Relaxed structures from a DFT study of these cases:
- N on O's site with added F near the interface of amorphous Al2O3 on amorphous InGaZnO4
- N on O's site near the interface of amorphous Al2O3 on amorphous InGaZnO4

They can include metastable forms and reference structures, such as a clean host or a free molecule. Learned potentials proposed many of the starting structures, and made any amorphous part.

A periodic cell (Al52FGa20In20NO157Zn20, charge -1, net moment 1 μB), relaxed in r2SCAN:
271
Lattice="11 0 0 0 11 0 0 0 25.6374" pbc="T T T"
Ga 8.313 3.75 0.34
O 7.602 9.484 0.263
O 0.296 9.917 0.272
In 2.587 3.95 0.513
Zn 6.924 0.249 0.653
Zn 3.583 0.52 0.672
O 5.739 7.194 0.757
Ga 5.716 5.3 1.115
O 8.98 5.324 1.132
In 3.587 7.496 1.121
In 9.432 9.079 1.11
O 5.877 3.221 1.204
In 10.956 6.132 1.181
O 1.39 7.708 1.177
O 3.858 5.373 1.354
O 3.114 2.192 1.626
O 9.104 2.65 1.624
O 3.379 9.785 1.587
Zn 0.007 2.883 1.667
O 0.436 0.963 1.775
Zn 1.505 9.634 1.86
O 0.949 4.47 2.196
O 5.835 0.274 2.325
O 8.857 10.561 2.548
Ga 5.844 2.091 2.593
O 9.697 7.524 2.589
O 6.413 5.529 2.909
Zn 8.473 5.802 2.999
Ga 10.429 0.283 3.148
O 4.306 7.675 3.142
Ga 2.89 2.003 3.419
Zn 8.888 2.826 3.533
O 0.465 9.706 3.529
In 4.349 9.854 3.466
O 1.124 6.69 3.785
O 7.192 2.04 3.855
O 4.633 2.651 3.911
Zn 5.007 4.663 4
Ga 1.374 4.833 3.992
Ga 10.814 7.962 4.012
O 2.982 0.329 4.103
In 7.466 10.902 4.216
O 1.653 2.949 4.332
O 9.364 4.513 4.264
In 6.068 7.302 4.325
Zn 2.935 7.098 4.402
O 6.105 9.369 4.429
O 10.108 1.427 4.547
O 3.229 5.136 4.617
O 7.961 6.854 5.032
Zn 1.699 10.22 5.028
O 3.029 8.844 5.201
Ga 5.731 2.375 5.543
O 6.179 4.191 5.559
O 8.816 10.038 5.591
Zn 0.156 2.834 5.652
O 10.727 8.08 5.826
O 0.85 4.793 5.896
O 6.642 0.875 6.012
In 8.296 4.924 5.974
O 5.045 6.796 6.128
In 2.804 3.984 6.414
O 4.156 2.295 6.623
In 9.805 0.48 6.678
Zn 0.301 6.41 6.739
In 8.718 8.186 6.654
O 0.844 10.698 6.685
In 3.936 8.296 7.021
O 9.731 2.6 7.063
Zn 2.765 0.815 7.213
O 1.524 2.445 7.181
Zn 5.665 5.354 7.344
O 9.429 6.193 7.375
O 4.222 10.362 7.445
O 1.797 7.486 7.561
O 7.006 8.72 7.748
Ga 0.79 9.104 7.683
In 6.397 10.77 7.738
O 7.426 4.372 7.807
O 4.006 4.482 8.097
O 8.457 0.369 8.323
In 8.073 2.509 8.546
O 10.11 8.865 8.462
Ga 4.397 2.637 8.587
O 6.062 1.845 8.687
In 0.237 3.012 8.759
Zn 8.535 5.464 9.012
O 4.225 8.241 9.132
O 1.949 9.649 9.068
O 3.324 1.132 9.167
O 5.918 6.073 9.244
O 10.942 1.068 9.417
Ga 3.894 10.126 9.443
Zn 2.184 7.605 9.545
In 6.341 8.115 9.644
O 9.464 3.808 9.668
O 5.826 10.318 9.832
Zn 1.599 0.338 10.033
O 1.633 3.942 9.977
Ga 4.568 5.238 10.129
Ga 9.901 7.932 10.062
O 8.276 6.985 10.199
In 9.404 0.115 10.351
O 4.467 3.396 10.402
O 0.418 6.979 10.421
Zn 6.086 1.196 10.573
O 7.985 1.652 10.639
O 3.128 6.371 10.755
Ga 2.801 3.002 11.15
O 9.219 9.274 11.224
F 0.649 10.037 11.374
N 3.376 9.839 11.451
O 2.113 1.398 11.603
In 1.087 5.301 11.557
In 9.153 2.969 11.714
Zn 7.472 6.29 11.942
O 5.384 5.779 11.972
Ga 4.256 7.266 11.989
O 5.752 8.408 11.995
O 5.226 1.273 12.264
O 0.003 3.541 12.306
O 10.028 0.978 12.528
O 8.151 4.615 12.457
Zn 4.909 10.383 12.481
O 2.72 4.191 12.56
Ga 1.926 9.274 12.637
Ga 0.839 1.253 12.872
Ga 9.642 8.945 13.004
Zn 4.35 4.664 13.341
O 8.206 7.723 13.252
O 3.163 7.812 13.34
O 0.396 8.286 13.285
O 0.414 5.616 13.552
Ga 5.994 2.022 13.691
O 7.84 2.203 13.758
Ga 6.606 8.444 13.751
O 1.576 10.723 13.767
O 5.903 3.818 14.036
O 6.253 10.23 14.028
Al 0.065 3.963 14.1
Al 7.757 4.093 14.09
O 0.737 2.281 14.381
Al 0.552 7.012 14.521
O 9.5 9.986 14.516
In 9.397 1.126 14.741
O 9.419 3.808 14.876
O 7.429 5.61 15.046
O 4.081 5.729 15.135
Al 3.559 7.541 15.145
O 5.661 7.635 15.18
O 5.375 1.473 15.396
O 1.942 6.789 15.53
O 3.198 9.326 15.456
Al 1.837 10.464 15.471
O 10.173 7.287 15.568
Al 6.287 10.974 15.643
O 3.069 3.382 15.768
Al 5.762 5.759 15.778
O 0.718 4.257 15.916
Al 2.439 5.069 15.992
Al 8.608 6.545 16.038
Al 9.803 9.026 15.998
Al 1.395 2.486 16.091
O 7.914 0.362 16.204
O 2.212 0.929 16.321
O 8.149 8.307 16.318
Al 4.598 2.783 16.409
O 0.45 9.714 16.351
O 10.493 1.901 16.56
Al 9.74 3.585 16.698
O 5.598 9.806 16.743
O 5.678 4.188 16.763
Al 6.486 8.251 16.974
Al 3.941 9.373 17.07
O 8.016 2.887 17.241
O 8.928 5.2 17.176
O 3.992 7.625 17.208
O 6.653 6.429 17.346
Al 7.233 4.435 17.609
Al 7.917 1.216 17.763
O 2.493 5.287 17.768
O 4.273 1.983 17.932
O 1.545 2.624 18.033
O 2.79 10.204 17.977
Al 1.007 9.638 18.097
Al 2.637 1.058 18.199
Al 2.8 6.935 18.348
O 10.311 3.561 18.49
O 1.377 7.96 18.474
O 6.473 0.615 18.581
Al 10.866 1.827 18.648
O 10.217 9.152 18.601
Al 1.195 4.349 18.657
O 6.783 8.551 18.707
O 0.85 0.266 18.841
O 9.282 0.855 18.815
O 0.137 5.77 18.922
Al 9.459 5.094 19.219
Al 7.22 6.852 19.172
O 7.473 4.816 19.323
O 8.966 6.884 19.31
Al 10.728 7.48 19.264
Al 5.114 1.598 19.489
Al 6.334 10.082 19.651
Al 9.424 10.313 19.693
O 3.351 0.985 19.947
O 4.67 9.363 19.877
O 3.459 6.769 19.965
O 1.928 4.255 20.34
O 5.953 6.449 20.351
O 0.447 1.967 20.453
O 5.989 2.898 20.452
O 7.91 10.078 20.504
Al 0.94 0.234 20.74
Al 6.156 4.7 20.812
O 5.653 0.459 20.864
Al 4.883 7.841 20.855
O 2.046 9.791 20.87
Al 3.747 10.503 20.917
O 9.756 4.754 20.95
O 0.122 7.528 20.998
Al 2.952 5.523 21.084
O 10.387 10.444 21.122
Al 1.319 3.029 21.489
O 4.384 4.643 21.683
Al 6.606 1.721 21.826
Al 0.034 5.831 21.814
Al 1.675 8.195 21.808
O 6.206 8.598 21.866
O 3.558 8.179 22.092
O 1.784 6.272 22.172
Al 7.568 9.596 22.177
O 8.278 2.376 22.263
O 7.198 4.906 22.327
Al 8.884 4.229 22.417
O 1.004 0.502 22.548
O 2.706 2.491 22.53
O 0.411 3.976 22.641
O 3.895 10.944 22.739
Al 4.154 3.418 22.945
Al 10.602 10.26 22.904
O 7.004 0.124 23.036
O 9.071 9.098 23.026
O 5.636 2.469 23.136
O 9.778 5.976 23.101
Al 2.493 0.864 23.307
O 0.77 8.881 23.307
Al 4.161 7.912 23.699
Al 5.364 10.804 23.745
Al 6.593 5.784 23.758
O 5.022 6.428 23.76
Al 9.272 7.488 23.805
Al 8.704 1.726 23.881
O 10.009 0.546 24.214
O 9.323 3.557 24.231
Al 0.115 3.923 24.344
O 7.597 7.167 24.287
O 5.309 9.151 24.404
O 4.073 3.496 24.712
O 2.821 8.025 24.816
O 2.167 0.528 24.968
Al 5.73 2.668 25.034
Al 1.052 8.396 25.044
O 6.714 4.605 25.128
O 5.204 0.836 25.207
O 7.515 1.961 25.197
O 1.003 5.144 25.227
O 10.279 7.669 25.264
Al 6.557 8.228 25.27
O 0.603 2.573 25.368
Al 0.465 0.743 25.529

A periodic cell (Al52FGa20In20NO157Zn20, charge -1, net moment 1 μB), relaxed in r2SCAN:
271
Lattice="11 0 0 0 11 0 0 0 25.6374" pbc="T T T"
O 7.595 9.477 0.248
Ga 8.322 3.757 0.329
O 0.298 9.911 0.265
In 2.59 3.948 0.501
Zn 6.944 0.248 0.661
Zn 3.58 0.52 0.673
O 5.74 7.193 0.762
Ga 5.713 5.296 1.105
O 8.973 5.332 1.136
In 3.586 7.492 1.116
In 9.427 9.075 1.085
O 5.863 3.22 1.195
In 10.951 6.133 1.185
O 1.388 7.705 1.18
O 3.856 5.369 1.348
O 3.107 2.193 1.627
O 9.118 2.66 1.61
O 3.369 9.791 1.594
Zn 0.022 2.886 1.656
O 0.44 0.964 1.758
Zn 1.493 9.63 1.862
O 0.946 4.479 2.2
O 5.846 0.276 2.343
O 8.831 10.59 2.483
Ga 5.829 2.102 2.588
O 9.675 7.54 2.587
O 6.399 5.523 2.904
Zn 8.46 5.818 3
Ga 10.403 0.288 3.105
O 4.271 7.666 3.139
Ga 2.868 2.01 3.419
Zn 8.877 2.858 3.509
O 0.437 9.719 3.524
In 4.306 9.847 3.483
O 7.188 2.068 3.838
O 1.081 6.701 3.803
O 4.613 2.657 3.904
Zn 4.982 4.666 3.988
Ga 1.355 4.845 3.999
Ga 10.776 7.983 4.02
O 2.953 0.339 4.109
In 7.404 10.9 4.137
O 1.635 2.963 4.335
O 9.366 4.529 4.267
In 6.032 7.288 4.314
Zn 2.898 7.103 4.395
O 6.067 9.352 4.425
O 10.108 1.447 4.499
O 3.209 5.146 4.619
O 7.932 6.847 5.015
Zn 1.664 10.237 5.037
O 2.989 8.851 5.191
Ga 5.71 2.389 5.531
O 8.783 10.02 5.475
O 6.161 4.204 5.552
Zn 0.15 2.872 5.655
O 10.678 8.101 5.839
O 6.577 0.851 5.947
O 0.847 4.819 5.915
In 8.285 4.925 5.975
O 5.02 6.812 6.131
In 2.798 4.001 6.431
In 9.759 0.51 6.507
O 4.152 2.311 6.633
In 8.662 8.198 6.606
Zn 0.271 6.434 6.745
O 0.78 10.71 6.677
O 9.716 2.613 7.024
In 3.889 8.304 7.014
Zn 2.752 0.845 7.229
O 1.512 2.451 7.176
Zn 5.651 5.367 7.341
O 9.396 6.233 7.385
O 4.174 10.374 7.43
O 1.742 7.533 7.576
O 7.002 8.738 7.746
Ga 0.749 9.155 7.725
In 6.335 10.775 7.686
O 7.413 4.37 7.799
O 8.423 0.374 8.148
O 4.005 4.492 8.1
In 8.082 2.504 8.53
Ga 4.415 2.646 8.597
O 10.079 8.973 8.575
O 6.077 1.837 8.685
In 0.228 2.999 8.765
Zn 8.524 5.445 9.019
O 4.204 8.258 9.114
O 1.931 9.682 9.088
O 3.326 1.148 9.18
O 5.909 6.085 9.234
Ga 3.877 10.144 9.449
O 10.931 1.079 9.467
Zn 2.184 7.622 9.553
In 6.325 8.117 9.644
O 9.446 3.778 9.658
O 5.824 10.313 9.795
O 1.648 3.921 9.959
In 9.371 10.905 10.009
Zn 1.583 0.347 10.09
Ga 4.577 5.246 10.146
Ga 9.893 7.886 10.106
O 8.266 6.963 10.207
O 4.491 3.402 10.396
O 0.424 6.956 10.409
Zn 6.153 1.153 10.574
O 8.078 1.5 10.581
O 3.139 6.389 10.753
Ga 2.822 2.986 11.136
O 9.224 9.265 11.231
F 0.646 10.048 11.421
In 1.1 5.281 11.547
N 3.379 9.843 11.455
O 2.129 1.397 11.632
In 9.181 2.829 11.728
O 5.397 5.786 11.973
Zn 7.5 6.236 11.956
Ga 4.263 7.272 11.999
O 5.753 8.42 11.98
O 5.251 1.269 12.241
O 10.986 3.573 12.279
O 8.145 4.526 12.408
O 2.753 4.202 12.517
Zn 4.908 10.385 12.493
O 10.08 1.025 12.742
Ga 1.935 9.274 12.655
Ga 0.897 1.257 12.952
Ga 9.653 8.961 13.012
O 8.219 7.707 13.234
Zn 4.352 4.672 13.348
O 0.406 8.28 13.29
O 3.178 7.814 13.354
O 0.498 5.606 13.569
Ga 5.974 2.029 13.691
Ga 6.622 8.435 13.736
O 7.814 2.182 13.767
O 1.621 10.713 13.804
O 5.902 3.825 14.042
O 6.249 10.216 14.026
Al 0.098 3.96 14.076
Al 7.779 4.061 14.068
O 0.952 2.404 14.359
Al 0.582 7.011 14.53
O 9.492 9.947 14.546
In 9.368 1.099 14.776
O 9.454 3.786 14.844
O 7.46 5.587 15.026
O 4.097 5.728 15.143
Al 3.587 7.536 15.159
O 5.687 7.622 15.174
O 5.362 1.462 15.392
O 3.234 9.317 15.477
Al 1.873 10.451 15.505
O 1.963 6.799 15.558
O 10.195 7.261 15.571
Al 6.281 10.965 15.638
O 3.09 3.405 15.811
Al 5.789 5.73 15.761
O 0.703 4.266 15.991
Al 2.443 5.078 16.02
Al 8.625 6.526 16.034
Al 9.827 8.996 16.014
Al 1.438 2.495 16.098
O 7.903 0.347 16.213
O 2.243 0.927 16.335
O 8.174 8.282 16.331
Al 4.614 2.778 16.423
O 0.476 9.692 16.362
O 10.535 1.887 16.511
Al 9.813 3.593 16.67
O 5.71 4.168 16.76
O 5.619 9.794 16.751
Al 6.505 8.233 16.967
Al 3.968 9.359 17.094
O 8.055 2.868 17.222
O 8.955 5.182 17.168
O 4.023 7.614 17.227
O 6.679 6.41 17.332
Al 7.27 4.408 17.595
Al 7.928 1.209 17.764
O 2.517 5.285 17.793
O 4.293 1.973 17.943
O 1.562 2.607 18.048
O 2.803 10.192 17.983
Al 1.024 9.622 18.107
Al 2.655 1.048 18.206
Al 2.823 6.931 18.362
O 10.329 3.54 18.487
O 1.395 7.947 18.492
O 6.489 0.607 18.591
O 10.228 9.134 18.598
Al 10.886 1.815 18.656
Al 1.208 4.339 18.652
O 6.795 8.533 18.705
O 0.863 0.251 18.848
O 9.303 0.839 18.802
O 0.148 5.754 18.925
Al 9.473 5.073 19.213
Al 7.233 6.832 19.159
O 7.489 4.793 19.314
O 8.978 6.864 19.308
Al 10.737 7.463 19.265
Al 5.128 1.584 19.497
Al 6.349 10.066 19.645
Al 9.437 10.298 19.688
O 4.685 9.35 19.876
O 3.365 0.97 19.954
O 3.479 6.762 19.979
O 1.938 4.246 20.342
O 5.97 6.433 20.345
O 0.456 1.952 20.46
O 6.001 2.883 20.459
O 7.923 10.065 20.502
Al 0.951 0.221 20.743
Al 6.171 4.686 20.804
O 5.665 0.442 20.871
O 9.766 4.738 20.948
Al 4.899 7.826 20.855
O 2.057 9.78 20.873
Al 3.761 10.487 20.921
O 0.129 7.515 21
Al 2.963 5.511 21.087
O 10.396 10.431 21.12
Al 1.329 3.021 21.487
O 4.397 4.633 21.684
Al 6.615 1.706 21.828
Al 0.044 5.817 21.81
Al 1.684 8.183 21.807
O 6.219 8.582 21.87
O 3.57 8.176 22.092
O 1.795 6.263 22.173
Al 7.576 9.586 22.175
O 8.285 2.366 22.265
O 7.205 4.894 22.324
Al 8.89 4.219 22.412
O 2.713 2.478 22.527
O 1.011 0.486 22.552
O 0.424 3.971 22.64
O 3.905 10.934 22.743
Al 4.163 3.404 22.939
Al 10.609 10.248 22.901
O 7.015 0.114 23.042
O 9.079 9.088 23.026
O 5.642 2.452 23.139
O 9.786 5.963 23.098
Al 2.501 0.853 23.304
O 0.776 8.869 23.305
Al 4.163 7.907 23.699
Al 6.598 5.776 23.751
O 5.029 6.426 23.768
Al 9.278 7.476 23.798
Al 5.372 10.799 23.752
Al 8.706 1.715 23.882
O 10.015 0.54 24.213
O 9.329 3.551 24.23
Al 0.119 3.924 24.34
O 7.603 7.156 24.284
O 5.308 9.144 24.404
O 4.078 3.489 24.706
O 2.822 8.017 24.816
O 2.173 0.522 24.966
Al 5.734 2.658 25.033
Al 1.054 8.389 25.042
O 6.72 4.601 25.125
O 5.212 0.827 25.219
O 7.52 1.957 25.2
O 1 5.144 25.23
O 10.282 7.66 25.259
Al 6.555 8.216 25.262
O 0.616 2.573 25.359
Al 0.47 0.74 25.516

A periodic cell (Al52FGa20In20NO157Zn20, charge -1, net moment 1 μB), relaxed in r2SCAN:
271
Lattice="11 0 0 0 11 0 0 0 25.6374" pbc="T T T"
O 7.584 9.466 0.222
O 0.302 9.905 0.235
Ga 8.307 3.75 0.315
In 2.571 3.932 0.483
Zn 6.96 0.246 0.66
Zn 3.575 0.522 0.683
O 5.713 7.171 0.674
Ga 5.695 5.28 1.087
O 8.953 5.327 1.116
In 3.573 7.482 1.09
O 1.387 7.7 1.14
In 9.425 9.07 1.052
O 5.853 3.209 1.177
In 10.942 6.127 1.185
O 3.839 5.361 1.307
O 3.092 2.193 1.625
O 9.105 2.652 1.59
Zn 0.007 2.878 1.642
O 3.372 9.774 1.568
O 0.428 0.957 1.734
Zn 1.494 9.627 1.838
O 0.936 4.462 2.188
O 5.84 0.268 2.324
O 8.825 10.588 2.435
O 9.668 7.528 2.547
Ga 5.832 2.095 2.58
O 6.379 5.511 2.876
Zn 8.443 5.806 2.991
Ga 10.398 0.27 3.081
O 4.269 7.645 3.103
Ga 2.85 1.996 3.418
Zn 8.881 2.848 3.497
O 0.433 9.703 3.497
In 4.295 9.828 3.471
O 1.081 6.69 3.743
O 7.2 2.048 3.814
O 4.602 2.633 3.889
Zn 4.981 4.641 3.984
Ga 1.352 4.838 3.987
Ga 10.767 7.962 3.982
O 2.917 0.31 4.073
In 7.391 10.88 4.097
O 1.63 2.961 4.343
O 9.367 4.519 4.253
In 6.008 7.262 4.31
Zn 2.895 7.083 4.361
O 6.068 9.319 4.38
O 10.126 1.435 4.47
O 3.208 5.133 4.6
O 7.915 6.817 4.983
Zn 1.656 10.188 5.035
O 3.001 8.825 5.16
O 8.787 10.01 5.42
Ga 5.663 2.36 5.53
O 6.153 4.163 5.537
Zn 0.141 2.895 5.661
O 10.648 8.074 5.784
O 6.462 0.773 5.863
O 0.852 4.847 5.907
In 8.289 4.912 5.968
O 5 6.795 6.132
In 2.784 3.994 6.433
In 9.775 0.498 6.452
O 4.107 2.269 6.625
In 8.648 8.189 6.568
Zn 0.266 6.466 6.743
O 0.809 10.689 6.696
O 9.689 2.6 6.977
In 3.865 8.284 7.015
Zn 2.707 0.842 7.241
O 1.481 2.461 7.187
Zn 5.644 5.353 7.344
O 9.386 6.239 7.376
O 4.075 10.345 7.451
O 1.733 7.601 7.586
In 6.273 10.73 7.621
O 6.973 8.703 7.709
O 7.404 4.38 7.784
Ga 0.772 9.208 7.833
O 8.384 0.344 8.037
O 4.017 4.455 8.069
In 8.08 2.498 8.477
O 6.082 1.799 8.603
Ga 4.416 2.614 8.587
O 10.055 8.964 8.552
In 0.209 2.996 8.801
Zn 8.502 5.467 9.025
O 4.154 8.261 9.134
O 3.314 1.105 9.218
O 5.92 6.067 9.237
O 1.838 9.658 9.319
O 10.952 1.007 9.361
Ga 3.857 10.127 9.53
O 9.409 3.774 9.62
Zn 2.214 7.574 9.58
In 6.299 8.101 9.644
O 5.806 10.271 9.72
In 9.363 10.831 9.844
O 1.68 3.864 9.952
Zn 1.574 0.395 10.126
Ga 9.957 7.849 10.101
Ga 4.647 5.182 10.207
O 8.291 7.026 10.215
O 0.455 6.869 10.327
O 4.504 3.34 10.366
Zn 6.264 1.046 10.469
O 8.183 1.443 10.477
O 3.177 6.327 10.73
Ga 2.849 2.939 11.14
O 9.76 9.344 11.234
In 1.195 5.29 11.532
O 2.039 1.392 11.655
N 3.332 9.871 11.668
In 9.092 2.8 11.751
O 5.783 8.32 11.899
O 5.413 5.685 11.973
Zn 7.483 6.274 11.989
Ga 4.309 7.196 11.989
O 5.658 1.312 12.154
O 10.882 3.702 12.154
O 8.107 4.539 12.421
O 2.783 4.179 12.481
O 10.113 1.146 12.813
Zn 4.564 10.872 12.759
Ga 9.752 8.944 13.043
Ga 0.937 1.345 13.105
O 8.197 7.834 13.15
Ga 2.256 9.225 13.201
O 0.527 8.302 13.329
Zn 4.294 4.668 13.444
O 3.245 7.529 13.388
O 0.622 5.612 13.61
Ga 6.558 8.548 13.662
F 3.872 1.451 13.81
Ga 5.853 2.054 13.79
O 7.79 2.237 13.854
Al 10.976 4.027 13.894
O 1.414 10.781 13.925
O 5.867 3.869 14.133
Al 7.744 4.08 14.092
O 6.133 10.275 14.094
O 0.989 2.668 14.351
O 9.457 9.947 14.526
Al 0.651 7.021 14.571
In 9.296 1.077 14.805
O 9.476 3.948 14.853
O 7.455 5.624 15.032
O 3.077 9.294 15.051
O 5.705 7.666 15.182
O 4.107 5.754 15.257
Al 3.643 7.582 15.267
O 10.195 7.268 15.518
O 5.579 1.554 15.625
Al 1.912 10.479 15.635
O 1.976 6.821 15.671
Al 6.25 10.953 15.731
Al 5.805 5.72 15.793
O 3.085 3.451 15.874
Al 8.655 6.51 16.021
Al 9.803 9.008 15.99
Al 1.403 2.578 16.108
Al 2.48 5.113 16.094
O 7.923 0.222 16.287
O 2.206 1.032 16.325
O 10.519 1.922 16.427
O 0.705 4.313 16.382
O 8.201 8.254 16.368
O 0.426 9.7 16.377
Al 4.612 2.8 16.472
Al 9.836 3.62 16.671
O 5.703 4.186 16.83
O 5.539 9.774 16.815
Al 6.517 8.243 16.92
O 8.057 2.833 17.204
O 8.913 5.184 17.198
O 3.943 7.716 17.266
O 6.625 6.442 17.356
Al 7.272 4.351 17.613
O 2.713 10.194 17.707
Al 7.911 1.183 17.779
Al 4.183 9.351 17.844
O 2.585 5.286 17.863
O 4.253 1.982 17.983
O 1.52 2.581 18.114
Al 0.956 9.611 18.088
Al 2.609 1.076 18.166
Al 2.752 6.938 18.345
O 10.27 3.525 18.522
Al 1.122 4.369 18.476
O 6.483 0.573 18.649
O 1.369 7.978 18.563
O 10.189 9.122 18.616
Al 10.884 1.835 18.719
O 6.755 8.536 18.715
O 9.319 0.864 18.795
O 0.851 0.224 18.866
O 0.09 5.787 18.852
Al 7.197 6.82 19.134
Al 9.448 5.07 19.219
O 7.459 4.758 19.327
Al 10.683 7.464 19.285
O 8.928 6.855 19.366
Al 5.105 1.535 19.488
O 4.555 9.37 19.635
Al 9.482 10.342 19.679
Al 6.387 10.002 19.781
O 3.316 0.894 19.923
O 3.464 6.795 19.959
O 1.844 4.299 20.295
O 5.952 6.413 20.348
O 0.434 1.926 20.504
O 5.991 2.819 20.465
O 7.989 10.21 20.524
Al 0.979 0.209 20.748
Al 4.854 7.79 20.749
Al 6.159 4.645 20.773
O 5.569 0.37 20.886
O 9.776 4.72 20.948
O 2.062 9.757 20.866
Al 2.944 5.491 21.021
O 0.117 7.476 21.01
Al 3.752 10.475 20.96
O 10.436 10.395 21.119
Al 1.32 3.055 21.442
O 6.206 8.794 21.475
O 4.372 4.591 21.614
Al 6.601 1.671 21.82
Al 0.074 5.784 21.812
Al 1.672 8.173 21.779
O 3.63 8.27 22.025
Al 7.598 9.628 22.141
O 1.849 6.292 22.16
O 8.271 2.347 22.254
O 7.191 4.865 22.298
Al 8.874 4.204 22.387
O 2.698 2.476 22.483
O 1.017 0.451 22.569
O 0.467 4.003 22.638
O 3.877 10.946 22.769
Al 4.149 3.391 22.903
Al 10.618 10.239 22.894
O 6.99 0.109 23.02
O 9.059 9.078 23.005
O 5.619 2.422 23.126
O 9.797 5.942 23.096
Al 2.485 0.881 23.314
O 0.764 8.841 23.287
O 5.029 6.429 23.62
Al 4.148 7.899 23.645
Al 6.584 5.752 23.715
Al 5.355 10.818 23.747
Al 9.282 7.461 23.767
Al 8.714 1.726 23.872
O 10.004 0.532 24.203
O 9.325 3.546 24.203
O 7.585 7.154 24.204
Al 0.109 3.943 24.326
O 5.362 9.115 24.268
O 4.06 3.479 24.676
O 2.831 8.023 24.776
O 2.172 0.55 24.976
Al 5.718 2.648 25.016
Al 1.05 8.375 25.02
O 6.697 4.595 25.098
O 5.209 0.812 25.223
O 7.512 1.954 25.179
O 0.991 5.155 25.225
O 10.266 7.655 25.239
Al 6.561 8.208 25.215
O 0.601 2.581 25.338
Al 0.462 0.742 25.502
